Relaxed structures from a DFT study of these cases:
- an O vacancy with added 2 H near the interface of amorphous HfO2 on amorphous InGa3Zn2O8
- an O vacancy near the interface of amorphous HfO2 on amorphous InGa3Zn2O8

They can include metastable forms and reference structures, such as a clean host or a free molecule. Learned potentials proposed many of the starting structures, and made any amorphous part.

A periodic cell (Ga30H2Hf40In10O159Zn20, charge +1, net moment 1 μB), relaxed in r2SCAN:
261
Lattice="11 0 0 0 11 0 0 0 25.96" pbc="T T T"
Ga 0.878 4.831 0.216
O 0.638 1.313 0.374
Ga 1.828 9.333 0.554
O 4.536 5.72 0.723
O 4.291 10.976 0.652
O 0.593 7.992 0.792
O 3.474 8.445 0.906
Zn 4.777 1.873 1
O 10.279 5.808 0.961
In 9.736 2.429 1.089
O 7.695 9.959 1.324
Zn 7.286 0.847 1.723
O 1.844 5.488 1.697
O 7.187 5.852 1.709
Zn 7.094 7.957 1.788
In 9.785 9.817 1.836
O 1.03 10.339 1.928
Ga 1.4 1.276 2.131
O 6.237 2.6 2.134
Zn 5.736 4.554 2.11
Ga 4.505 9.761 2.093
O 3.157 2.005 2.173
Ga 0.514 6.759 2.282
O 9.06 7.779 2.309
O 0.589 3.022 2.373
O 9.336 0.857 2.469
Ga 8.903 5.587 2.524
In 3.472 6.752 2.462
O 8.895 3.705 2.551
Zn 2.638 3.816 2.704
O 5.238 8.061 2.846
O 5.76 0.042 2.98
O 1.71 7.848 3.16
O 4.246 4.881 3.371
O 3.337 10.146 3.472
Zn 7.574 2.82 3.637
O 10.591 5.783 3.57
Zn 4.046 0.988 3.705
Ga 1.499 9.653 3.733
Ga 0.164 4.05 3.884
O 10.304 9.631 3.992
O 1.169 0.744 4.056
O 8.166 6.047 4.266
In 10.078 0.78 4.508
In 9.061 7.938 4.481
Ga 6.738 10.633 4.464
O 1.898 4.236 4.569
Ga 5.449 7.873 4.699
O 7.102 8.869 4.684
O 8.004 0.969 4.923
O 3.458 6.876 4.864
O 10.219 2.95 5.023
O 6.6 3.539 5.088
Ga 3.466 5.029 5.154
O 3.685 1.959 5.26
Ga 7.203 5.178 5.518
O 1.608 9.313 5.598
O 5.878 6.417 5.7
O 5.866 0.209 5.984
In 1.895 1.264 6.011
Ga 2.741 8.007 6.103
Zn 5.062 2.892 6.151
O 4.554 8.678 6.331
O 9.697 7.9 6.47
O 10.807 0.319 6.566
Zn 10.994 9.309 6.67
Ga 7.438 1.097 6.755
Ga 10.406 3.369 6.795
O 4.065 4.515 6.841
Ga 4.71 10.369 7.106
O 7.918 5.176 7.247
O 1.046 2.687 7.305
O 10.505 5.127 7.288
O 3.011 0.027 7.402
Zn 5.61 7.211 7.387
O 6.28 2.297 7.575
O 9.055 2.279 7.564
Ga 9.116 6.577 7.598
O 2.003 7.405 7.691
O 8.278 10.726 7.785
Zn 1.003 5.782 8.137
Ga 9.9 0.593 8.21
O 7.345 7.596 8.287
In 7.659 3.598 8.636
O 5.72 10.346 8.639
O 0.341 9.795 8.683
Ga 4.195 4.651 8.758
Ga 7.403 9.395 8.814
O 4.492 6.653 8.869
Ga 2.148 10.342 8.882
Zn 1.726 2.642 9.024
Zn 5.395 1.57 9.175
O 3.729 2.876 9.172
O 10.123 6.886 9.234
Ga 2.793 7.382 9.436
O 6 4.635 9.586
O 2.339 5.452 9.585
O 3.385 9.166 9.595
O 1.894 0.771 9.976
Ga 10.693 8.638 10.022
O 9.846 0.955 10.056
O 7.088 2.125 10.114
In 6.25 6.667 10.142
O 8.903 9.25 10.155
O 8.976 4.035 10.368
O 6.402 8.824 10.509
Ga 9.635 5.736 10.594
O 1.295 7.794 10.64
Ga 4.814 9.903 10.621
O 4.78 0.717 10.764
O 1.137 3.142 10.793
Ga 8.264 1.085 11.021
Zn 0.433 0.41 11.125
In 3.257 2.002 11.222
O 8.052 6.39 11.283
Ga 1.851 4.823 11.373
Zn 7.238 3.606 11.509
O 3.518 4.031 11.739
O 10.996 5.334 11.738
Ga 7.855 9.132 11.671
O 5.065 6.679 11.876
O 0.053 9.576 11.907
In 10.294 3.152 12.07
H 7.954 6.831 12.179
O 7.56 10.847 12.232
O 4.542 9.414 12.377
O 8.352 2.203 12.536
Ga 1.139 8.051 12.527
Ga 4.726 5.059 12.553
O 10.966 1.276 12.819
O 2.113 6.332 12.867
O 2.796 0.945 12.961
O 6.268 4.173 12.995
O 7.644 8.06 13.114
Zn 5.654 8.063 13.156
O 1.254 3.692 13.392
O 10.604 7.4 13.541
Zn 10.403 10.452 13.489
Zn 3.477 10.24 13.636
O 9.713 4.279 13.905
Hf 0.304 5.506 13.905
Hf 7.37 0.879 14.12
Hf 1.52 1.898 14.14
O 2.123 8.635 14.081
O 4.327 5.256 14.421
Zn 8.998 7.76 14.495
O 5.701 2.066 14.733
Hf 3.206 6.94 14.729
O 8.909 10.688 14.699
O 4.963 7.96 14.957
Hf 5.826 4.068 15.056
O 0.568 10.857 15.088
O 6.141 10.633 15.269
O 8.428 2.139 15.385
O 1.651 5.717 15.414
O 2.958 2.393 15.54
O 7.441 5.057 15.625
H 10.169 5.885 15.644
O 3.329 10.555 15.55
O 0.257 2.285 15.743
Hf 9.221 3.98 15.87
Hf 9.927 0.828 16.125
Hf 4.588 1.007 16.138
O 8.028 7.973 16.074
Hf 1.593 9.478 16.175
Hf 6.183 8.881 16.448
O 2.738 7.676 16.63
O 0 8.048 16.676
O 5.461 3.948 17.04
O 0.015 4.214 17.071
Hf 1.824 3.009 17.173
Hf 0.854 6.26 17.221
O 5.539 7.174 17.541
O 10.168 10.371 17.502
O 5.947 1.193 17.616
O 8.506 4.284 17.743
Hf 6.887 5.592 17.828
Hf 9.167 8.489 17.766
O 9.53 1.847 17.88
O 3.505 1.896 17.913
O 4.964 9.693 17.936
O 7.517 9.688 17.908
O 2.151 10.118 17.904
O 2.267 4.818 18.061
O 1.034 1.79 18.545
Hf 3.742 8.055 18.473
O 8.282 6.847 18.654
Hf 5.295 2.837 18.822
Hf 10.105 3.659 18.943
O 10.802 5.761 18.948
O 1.698 7.472 18.972
Hf 6.439 10.945 19.246
Hf 10.108 0.43 19.259
Hf 2.7 0.508 19.343
O 6.124 4.743 19.446
O 10.191 8.43 19.54
O 3.889 6.454 19.716
O 6.944 2.073 19.79
O 4.65 0.924 19.994
Hf 1.832 5.596 20.003
O 3.269 9.405 20.093
O 8.405 10.798 20.116
O 0.803 10.792 20.186
O 0.774 3.886 20.34
O 8.888 4.525 20.277
O 9.885 2.086 20.469
O 4.21 3.444 20.451
Hf 9.505 6.5 20.474
Hf 1.004 8.776 20.543
O 6.172 9.754 20.947
O 2.379 1.617 21.13
Hf 4.789 5.31 21.233
Hf 7.638 3.24 21.294
O 0.462 6.784 21.279
O 8.083 7.686 21.301
Hf 0.57 2.276 21.574
O 2.703 5.586 21.799
Hf 8.147 9.624 21.82
Hf 4.396 9.037 21.886
O 10.322 9.463 21.932
Hf 4.225 2.01 22.03
O 6.687 4.89 22
O 5.338 7.178 22.029
O 2.308 8.437 22.168
O 6.25 2.126 22.489
O 9.192 5.731 22.462
O 4.232 10.956 22.517
O 8.722 2.824 22.943
O 4.284 3.967 22.923
Hf 7.282 6.675 22.959
O 0.491 3.481 23.139
Hf 1.652 6.76 23.126
O 0.458 0.926 23.236
O 7.267 8.692 23.499
O 8.716 10.753 23.491
Hf 10.701 10.137 23.765
Hf 9.659 4.397 23.905
O 3.181 1.707 24.015
O 0.324 8.181 23.967
O 4.312 8.914 24.015
Hf 7.114 2.183 24.41
O 3.13 6.36 24.423
O 0.335 5.778 24.535
O 5.826 5.953 24.462
Hf 3.931 10.849 24.562
O 6.08 0.292 24.665
Hf 1.283 2.182 24.682
O 8.517 6.49 24.727
Hf 4.165 4.475 24.822
O 1.925 10.262 24.941
O 8.048 3.89 25.092
Hf 7.522 9.968 25.164
O 5.436 2.979 25.401
Hf 10.2 7.344 25.421
Hf 4.671 7.447 25.37
O 10.687 3.483 25.529
O 2.348 3.813 25.487
O 9.627 9.399 25.522
Zn 7.206 5.45 25.821
O 8.217 1.236 25.866
O 6.332 8.374 25.951

A periodic cell (Ga30H2Hf40In10O159Zn20, charge +1, net moment 1 μB), relaxed in r2SCAN:
261
Lattice="11 0 0 0 11 0 0 0 25.96" pbc="T T T"
O 6.278 8.403 0.001
Ga 0.859 4.818 0.217
O 0.642 1.326 0.391
Ga 1.811 9.351 0.563
O 4.519 5.72 0.735
O 4.282 10.985 0.657
O 0.512 8.064 0.836
O 10.273 5.811 0.949
O 3.446 8.451 0.916
Zn 4.786 1.878 1.004
In 9.746 2.439 1.105
O 7.707 9.97 1.296
Zn 7.299 0.855 1.71
O 1.838 5.515 1.678
O 7.18 5.86 1.701
Zn 7.086 7.973 1.78
In 9.8 9.812 1.82
O 1.055 10.368 1.94
Ga 1.419 1.299 2.138
O 6.239 2.617 2.135
Zn 5.729 4.569 2.111
Ga 4.504 9.773 2.098
O 3.171 2.034 2.177
Ga 0.517 6.78 2.277
O 9.036 7.788 2.31
O 0.603 3.055 2.364
O 9.342 0.857 2.461
Ga 8.895 5.611 2.526
In 3.471 6.767 2.485
O 8.898 3.725 2.552
Zn 2.655 3.844 2.717
O 5.237 8.08 2.853
O 5.776 0.057 2.971
O 1.717 7.861 3.163
O 4.254 4.914 3.39
O 3.351 10.169 3.486
Zn 7.57 2.847 3.637
O 10.589 5.81 3.561
Zn 4.073 1.012 3.705
Ga 1.509 9.666 3.736
Ga 0.177 4.083 3.878
O 1.174 0.772 4.047
O 10.322 9.647 3.98
O 8.162 6.078 4.262
In 10.088 0.807 4.499
In 9.067 7.964 4.478
Ga 6.755 10.665 4.46
O 1.908 4.282 4.568
Ga 5.453 7.907 4.713
O 7.109 8.901 4.687
O 8.02 1.008 4.915
O 3.463 6.912 4.891
O 10.249 2.983 5.024
O 6.602 3.579 5.086
Ga 3.473 5.064 5.183
O 3.696 1.994 5.251
Ga 7.201 5.219 5.519
O 1.629 9.35 5.608
O 5.882 6.46 5.724
O 5.886 0.257 5.975
In 1.91 1.262 5.985
Ga 2.764 8.049 6.136
Zn 5.071 2.917 6.158
O 4.579 8.719 6.351
O 9.729 7.934 6.455
O 10.822 0.35 6.554
Zn 0.001 9.354 6.67
Ga 7.463 1.141 6.75
Ga 10.465 3.431 6.789
O 4.08 4.536 6.869
Ga 4.745 10.414 7.108
O 7.919 5.251 7.243
O 1.08 2.683 7.289
O 10.537 5.18 7.301
O 3.042 0.072 7.402
Zn 5.68 7.274 7.418
O 6.312 2.345 7.568
O 9.105 2.351 7.555
Ga 9.127 6.64 7.607
O 2.046 7.469 7.737
O 8.319 10.81 7.803
Ga 9.942 0.685 8.205
Zn 0.969 5.897 8.235
O 7.404 7.693 8.287
In 7.683 3.65 8.598
O 5.756 10.45 8.638
O 0.374 9.858 8.695
Ga 4.265 4.7 8.787
Zn 1.938 2.616 8.918
O 4.58 6.678 8.905
Ga 7.434 9.487 8.862
Ga 2.195 10.351 8.871
Zn 5.484 1.538 9.201
O 3.86 2.899 9.205
O 10.195 6.951 9.214
Ga 2.864 7.42 9.47
O 2.399 5.517 9.615
O 3.45 9.201 9.591
O 6.061 4.65 9.678
O 1.978 0.769 9.997
Ga 10.693 8.678 10
O 9.967 1.122 10.07
O 7.197 2.085 10.064
In 6.349 6.704 10.209
O 8.934 9.434 10.161
O 8.906 4.241 10.278
O 6.406 8.897 10.53
O 1.295 3.2 10.649
Ga 9.551 5.925 10.67
O 1.316 7.838 10.662
Ga 4.829 9.936 10.692
O 4.874 0.752 10.861
Ga 8.327 1.045 11.043
Zn 0.535 0.268 11.121
In 3.316 2.018 11.258
O 8.174 6.926 11.264
Zn 7.196 3.593 11.425
Ga 1.888 4.879 11.373
In 10.413 3.024 11.502
O 10.934 5.243 11.694
Ga 7.931 8.894 11.681
O 3.519 4.036 11.808
O 5.087 6.67 11.903
O 10.988 9.521 11.947
O 7.692 10.846 12.272
O 8.536 2.392 12.388
O 4.42 9.377 12.391
Ga 4.779 5.045 12.575
Ga 1.05 7.993 12.553
O 10.936 1.222 12.712
O 2.025 6.268 12.871
O 2.738 0.936 12.956
O 6.289 4.098 13.004
Zn 5.6 8.083 13.187
O 1.114 3.622 13.313
H 9.006 3.526 13.419
O 7.486 8.428 13.381
Zn 10.253 10.477 13.443
O 10.511 7.269 13.534
Zn 3.361 10.207 13.644
O 9.446 4.258 13.941
Hf 0.204 5.372 13.866
Hf 1.385 1.838 14.098
O 2.023 8.565 14.116
Hf 7.262 0.689 14.169
O 4.326 5.211 14.441
Zn 8.841 7.612 14.431
O 5.614 1.981 14.729
Hf 3.134 6.865 14.737
O 8.859 10.607 14.772
O 4.861 7.912 14.985
Hf 5.812 3.986 15.066
O 0.528 10.881 15.075
O 6.053 10.55 15.288
O 8.324 2.062 15.352
O 1.558 5.622 15.387
O 2.827 2.31 15.532
H 10.115 5.683 15.645
O 3.249 10.49 15.559
O 0.065 2.344 15.652
O 7.406 4.96 15.709
Hf 9.197 3.838 16.014
Hf 9.871 0.78 16.114
Hf 4.496 0.955 16.14
O 7.972 7.8 16.123
Hf 1.496 9.432 16.175
Hf 6.149 8.771 16.441
O 2.648 7.59 16.633
O 10.937 7.956 16.664
O 5.396 3.894 17.043
Hf 1.781 2.966 17.172
O 10.993 4.142 17.158
Hf 0.831 6.197 17.226
O 10.203 10.308 17.471
O 5.894 1.148 17.591
O 5.485 7.112 17.552
O 8.475 4.228 17.823
Hf 6.856 5.555 17.823
Hf 9.13 8.421 17.752
O 7.508 9.659 17.848
O 9.481 1.817 17.854
O 3.461 1.85 17.904
O 4.946 9.629 17.93
O 2.141 10.008 17.908
O 2.255 4.772 18.057
O 0.993 1.686 18.487
Hf 3.685 8.024 18.464
O 8.248 6.797 18.687
Hf 5.258 2.789 18.817
Hf 10.099 3.616 19.013
O 10.781 5.718 18.981
O 1.659 7.426 18.984
Hf 10.096 0.376 19.224
Hf 6.415 10.9 19.206
Hf 2.683 0.436 19.332
O 6.118 4.683 19.456
O 10.158 8.388 19.535
O 3.851 6.415 19.71
O 6.917 2.033 19.773
O 4.627 0.882 19.968
Hf 1.81 5.556 20.01
O 3.249 9.373 20.094
O 8.386 10.752 20.074
O 0.777 10.75 20.184
O 0.79 3.811 20.334
O 9.899 2.017 20.448
O 8.902 4.49 20.355
O 4.184 3.412 20.455
Hf 9.474 6.483 20.5
Hf 0.968 8.734 20.546
O 6.143 9.728 20.911
O 2.372 1.55 21.11
Hf 4.759 5.29 21.235
Hf 7.557 3.233 21.278
O 0.433 6.747 21.297
O 8.05 7.671 21.313
Hf 0.566 2.19 21.57
O 2.679 5.561 21.806
Hf 8.107 9.613 21.801
Hf 4.38 9.02 21.889
O 10.294 9.419 21.927
Hf 4.2 1.989 22.034
O 6.654 4.892 22.01
O 5.295 7.16 22.024
O 2.287 8.415 22.159
O 6.217 2.114 22.488
O 9.154 5.757 22.53
O 4.239 10.941 22.522
O 8.7 2.788 22.89
O 4.262 3.952 22.928
Hf 7.238 6.685 22.987
O 0.495 3.433 23.114
Hf 1.637 6.746 23.133
O 0.444 0.895 23.244
O 7.157 8.724 23.457
O 8.691 10.732 23.467
Hf 9.683 4.326 23.837
Hf 10.676 10.11 23.754
O 3.172 1.693 24.004
O 0.34 8.175 23.987
O 4.268 8.9 24.02
Hf 7.102 2.197 24.407
O 3.103 6.346 24.437
O 0.3 5.759 24.518
O 5.791 5.956 24.469
Hf 3.928 10.837 24.569
O 6.078 0.303 24.679
Hf 1.282 2.158 24.688
Hf 4.15 4.473 24.825
O 8.419 6.684 24.78
O 8.032 3.954 24.996
O 1.918 10.281 24.951
Hf 7.503 9.949 25.142
O 5.433 2.987 25.402
Hf 10.183 7.332 25.417
Hf 4.636 7.445 25.39
O 10.67 3.471 25.511
O 2.33 3.802 25.481
O 9.613 9.412 25.494
Zn 7.215 5.479 25.812
O 8.22 1.298 25.863

A periodic cell (Ga30H2Hf40In10O159Zn20), relaxed in r2SCAN:
261
Lattice="11 0 0 0 11 0 0 0 25.96" pbc="T T T"
Ga 0.873 4.816 0.177
O 0.636 1.323 0.383
Ga 1.802 9.35 0.548
O 4.508 5.724 0.744
O 4.29 10.983 0.661
O 0.496 8.071 0.831
O 10.271 5.818 0.937
O 3.438 8.447 0.908
Zn 4.771 1.883 0.981
In 9.739 2.436 1.091
O 7.692 9.954 1.294
Zn 7.282 0.843 1.698
O 1.827 5.506 1.662
O 7.179 5.854 1.691
Zn 7.074 7.965 1.77
In 9.781 9.803 1.808
O 1.04 10.364 1.938
Ga 1.404 1.296 2.125
O 6.209 2.625 2.139
Zn 5.694 4.578 2.063
Ga 4.496 9.774 2.092
O 3.158 2.032 2.18
Ga 0.501 6.768 2.257
O 9.017 7.778 2.335
O 0.585 3.04 2.379
O 9.327 0.853 2.466
Ga 8.886 5.612 2.526
In 3.458 6.771 2.456
O 8.891 3.723 2.553
Zn 2.629 3.848 2.7
O 5.226 8.085 2.853
O 5.769 0.064 2.988
O 1.697 7.851 3.16
O 4.232 4.919 3.384
O 3.338 10.167 3.479
Zn 7.528 2.888 3.621
O 10.58 5.802 3.553
Zn 4.051 1.017 3.702
Ga 1.491 9.665 3.721
Ga 0.153 4.074 3.883
O 1.154 0.773 4.05
O 10.294 9.646 3.979
O 8.161 6.061 4.284
In 10.066 0.809 4.496
In 9.039 7.964 4.487
Ga 6.728 10.675 4.49
O 1.889 4.284 4.561
Ga 5.423 7.913 4.71
O 7.083 8.908 4.704
O 8.007 0.997 4.949
O 3.461 6.932 4.882
O 10.216 2.992 5.041
O 6.583 3.582 5.102
Ga 3.45 5.079 5.164
O 3.679 1.96 5.278
Ga 7.191 5.217 5.549
O 1.608 9.376 5.593
O 5.881 6.474 5.722
O 5.863 0.261 6.007
In 1.877 1.248 5.997
Ga 2.734 8.064 6.119
Zn 5.041 2.924 6.179
O 4.541 8.745 6.343
O 10.785 0.359 6.55
O 9.717 7.928 6.46
Zn 10.986 9.358 6.673
Ga 7.461 1.138 6.782
Ga 10.419 3.429 6.812
O 4.056 4.56 6.84
Ga 4.686 10.432 7.13
O 1.037 2.671 7.283
O 7.913 5.237 7.273
O 10.503 5.173 7.344
O 2.981 0.092 7.449
Zn 5.64 7.29 7.404
O 9.091 2.345 7.615
O 6.311 2.356 7.574
Ga 9.097 6.654 7.635
O 1.973 7.493 7.689
O 8.314 10.81 7.828
Ga 9.954 0.648 8.263
Zn 0.903 5.926 8.296
O 7.377 7.702 8.255
O 5.748 10.456 8.621
In 7.649 3.65 8.674
O 0.291 9.933 8.684
Ga 4.178 4.72 8.783
Zn 1.813 2.674 8.949
O 4.519 6.726 8.865
Ga 7.403 9.482 8.864
Ga 2.119 10.423 8.954
O 3.772 2.891 9.094
Zn 5.465 1.584 9.18
O 10.147 6.983 9.248
Ga 2.819 7.465 9.411
O 3.429 9.249 9.511
O 5.98 4.688 9.559
O 2.356 5.558 9.587
O 1.852 0.789 10.117
O 9.938 1.122 10.132
O 7.162 2.097 10.126
Ga 10.65 8.778 10.061
In 6.291 6.703 10.163
O 8.862 9.457 10.167
O 8.823 4.236 10.399
O 6.355 8.889 10.5
O 1.199 3.299 10.63
O 1.323 7.953 10.557
Ga 4.802 9.959 10.635
Ga 9.494 5.947 10.707
O 4.798 0.771 10.765
Ga 8.286 0.948 11.033
In 3.291 2.083 11.173
O 8.098 6.944 11.216
Zn 0.456 0.352 11.426
Ga 1.889 4.916 11.441
O 3.618 4.124 11.546
In 10.333 3.071 11.6
Zn 7.248 3.491 11.637
O 10.87 5.306 11.72
Ga 7.864 8.87 11.703
O 5.104 6.739 11.877
O 10.936 9.563 11.907
O 7.575 10.756 12.243
O 4.34 9.461 12.335
O 8.483 2.174 12.477
Ga 4.774 5.101 12.502
Ga 1.183 8.113 12.466
O 2.111 6.443 12.725
O 0.158 1.59 12.851
O 2.913 1.182 13.015
O 6.192 4.096 13.041
Zn 5.54 8.214 13.144
O 1.437 4.015 13.192
O 7.478 8.31 13.406
O 10.663 7.543 13.522
Zn 3.367 10.365 13.633
Hf 0.123 5.559 13.841
O 9.08 5.203 13.917
Zn 10.073 9.351 13.926
O 2.165 8.679 14.041
Hf 7.446 0.794 14.1
Hf 1.654 2.277 14.059
O 4.198 5.262 14.3
Zn 8.031 6.745 14.38
H 10.746 3.818 14.704
Hf 3.14 6.951 14.655
O 5.828 2.006 14.754
O 8.826 10.6 14.805
O 4.915 7.919 14.953
O 0.321 10.426 15.023
Hf 5.486 3.952 15.109
O 8.661 2.153 15.238
O 6.087 10.581 15.245
O 1.562 5.77 15.289
O 3.283 2.704 15.497
O 3.211 10.67 15.539
O 7.119 5.066 15.615
Hf 9.1 4.096 15.695
O 0.787 1.824 15.837
H 10.218 5.856 15.888
Hf 10.05 0.758 16.029
Hf 4.651 0.945 16.119
O 7.929 7.723 16.117
Hf 1.579 9.411 16.159
Hf 6.184 8.811 16.402
O 2.72 7.625 16.597
O 0.007 7.99 16.71
O 0.062 3.992 17.023
O 5.386 3.905 17.11
Hf 0.807 6.147 17.131
Hf 1.928 2.92 17.204
O 10.117 10.311 17.475
O 6.007 1.16 17.607
O 8.498 4.284 17.612
O 5.479 7.149 17.551
Hf 9.158 8.389 17.681
O 9.604 1.769 17.818
Hf 6.833 5.579 17.793
O 3.537 1.744 17.869
O 7.509 9.611 17.851
O 4.947 9.683 17.878
O 2.143 10.015 17.929
O 2.262 4.79 18.029
Hf 3.706 8.037 18.435
O 1.111 1.75 18.649
O 8.237 6.792 18.679
Hf 5.308 2.77 18.837
Hf 10.089 3.588 18.83
O 10.77 5.695 18.877
O 1.682 7.435 18.977
Hf 10.092 0.362 19.213
Hf 6.437 10.864 19.185
Hf 2.698 0.426 19.333
O 6.116 4.694 19.448
O 10.15 8.364 19.506
O 3.872 6.418 19.688
O 6.961 2.035 19.791
O 4.665 0.885 19.988
Hf 1.811 5.561 19.952
O 3.296 9.367 20.089
O 8.38 10.735 20.076
O 8.872 4.47 20.209
O 0.776 10.727 20.186
O 0.744 3.856 20.314
O 9.864 2.031 20.422
O 4.173 3.395 20.425
Hf 9.469 6.439 20.415
Hf 0.962 8.713 20.489
O 6.149 9.681 20.895
O 2.388 1.524 21.152
Hf 4.776 5.271 21.175
Hf 7.651 3.215 21.26
O 0.422 6.732 21.257
O 8.075 7.633 21.312
Hf 0.574 2.222 21.488
O 2.684 5.547 21.763
Hf 8.107 9.579 21.781
Hf 4.389 8.995 21.865
O 10.268 9.406 21.914
Hf 4.23 1.961 22
O 6.666 4.856 21.987
O 5.306 7.129 22.02
O 2.29 8.397 22.13
O 6.245 2.103 22.487
O 9.151 5.661 22.461
O 4.265 10.916 22.522
O 8.727 2.748 22.915
O 4.266 3.928 22.896
Hf 7.246 6.637 22.94
O 0.5 3.413 23.096
Hf 1.642 6.731 23.072
O 0.43 0.888 23.216
O 7.158 8.688 23.452
O 8.669 10.717 23.462
Hf 10.658 10.111 23.715
Hf 9.694 4.311 23.824
O 3.186 1.677 24.01
O 0.351 8.177 23.968
O 4.261 8.882 24.017
Hf 7.114 2.184 24.389
O 3.103 6.322 24.409
O 0.313 5.755 24.496
O 5.792 5.93 24.47
Hf 1.282 2.13 24.65
Hf 3.939 10.826 24.555
O 6.085 0.287 24.688
O 8.454 6.634 24.726
Hf 4.149 4.449 24.771
O 8.037 3.937 24.995
O 1.929 10.291 24.954
Hf 7.495 9.913 25.118
O 5.436 2.982 25.397
Hf 10.195 7.327 25.381
Hf 4.63 7.421 25.361
O 10.681 3.467 25.509
O 2.335 3.786 25.462
O 9.6 9.395 25.486
Zn 7.231 5.474 25.793
O 8.218 1.3 25.884
O 6.277 8.37 25.954
